Relaxed point defects in LiCu5Zn4Mg3Al4Se16 (P1)

Each is one defect in a periodic cell, named by the atoms that it adds and removes. Nearby atoms may have rearranged, and its site needn't be the most stable one. Unless it was free, the lattice is the bulk crystal's, which may come from another functional.

One Zn vacancy (Al8Cu10Li2Mg6Se32Zn7, net moment 1.8 μB), relaxed in r2SCAN:
65
Lattice="-8.0458 -8.0268 -0.0012 -8.0695 8.0505 -0.0142 -8.0447 -16.0564 -11.3237" pbc="T T T"
Al -12.185 -16.105 -11.306
Se -14.17 -20.163 -9.976
Se -18.224 -16.135 -10.034
Se -14.184 -16.095 -9.965
Se -10.174 -16.134 -10.033
Se -18.194 -12.125 -10.045
Se -14.242 -12.121 -10.024
Se -10.102 -12.111 -10.029
Se -14.191 -8.059 -9.999
Li -12.206 -12.189 -8.714
Zn -14.141 -18.126 -8.59
Zn -10.077 -14.219 -8.56
Zn -18.201 -14.091 -8.598
Cu -14.212 -14.118 -8.577
Li -18.212 -10.104 -8.6
Zn -14.274 -10.056 -8.611
Zn -10.092 -10.066 -8.591
Cu -14.186 -6.077 -8.614
Se -16.171 -14.144 -7.182
Se -12.182 -14.122 -7.155
Se -12.166 -10.153 -7.187
Se -20.25 -10.115 -7.186
Se -16.184 -10.107 -7.158
Se -8.128 -10.119 -7.164
Se -16.14 -6.105 -7.186
Se -12.207 -6.077 -7.221
Al -16.152 -8.128 -5.859
Al -12.218 -4.062 -5.881
Cu -12.178 -16.197 -5.785
Cu -8.121 -12.162 -5.814
Cu -16.176 -12.136 -5.829
Al -12.162 -12.135 -5.756
Al -8.135 -8.107 -5.84
Cu -12.179 -8.023 -5.816
Se -10.161 -12.123 -4.457
Se -10.133 -8.115 -4.497
Se -10.209 -4.1 -4.527
Se -10.117 -0.063 -4.519
Se -14.185 -8.157 -4.44
Se -6.169 -8.163 -4.431
Se -14.172 -4.042 -4.444
Se -6.105 -4.047 -4.411
Zn -14.199 -2.083 -2.952
Mg -10.16 -2.083 -2.974
Mg -10.159 -10.101 -2.896
Mg -14.175 -6.094 -2.935
Mg -10.163 -6.089 -2.941
Mg -6.124 -6.117 -2.905
Zn -6.115 -2.071 -2.916
Mg -10.164 1.917 -2.927
Se -12.229 -2.039 -1.45
Se -12.175 -6.114 -1.378
Se -8.147 -6.066 -1.37
Se -16.142 -2.102 -1.424
Se -8.095 -2.103 -1.433
Se -4.184 -2.043 -1.384
Se -12.183 1.903 -1.371
Se -8.139 1.937 -1.389
Al -8.199 3.924 -0.055
Cu -4.157 3.976 -0.085
Al -8.062 -4.076 -0.046
Cu -4.125 -4.077 -0.018
Al -12.212 -0.084 -0.026
Cu -8.107 -0.109 -0.028
Cu -8.154 7.941 -0.034
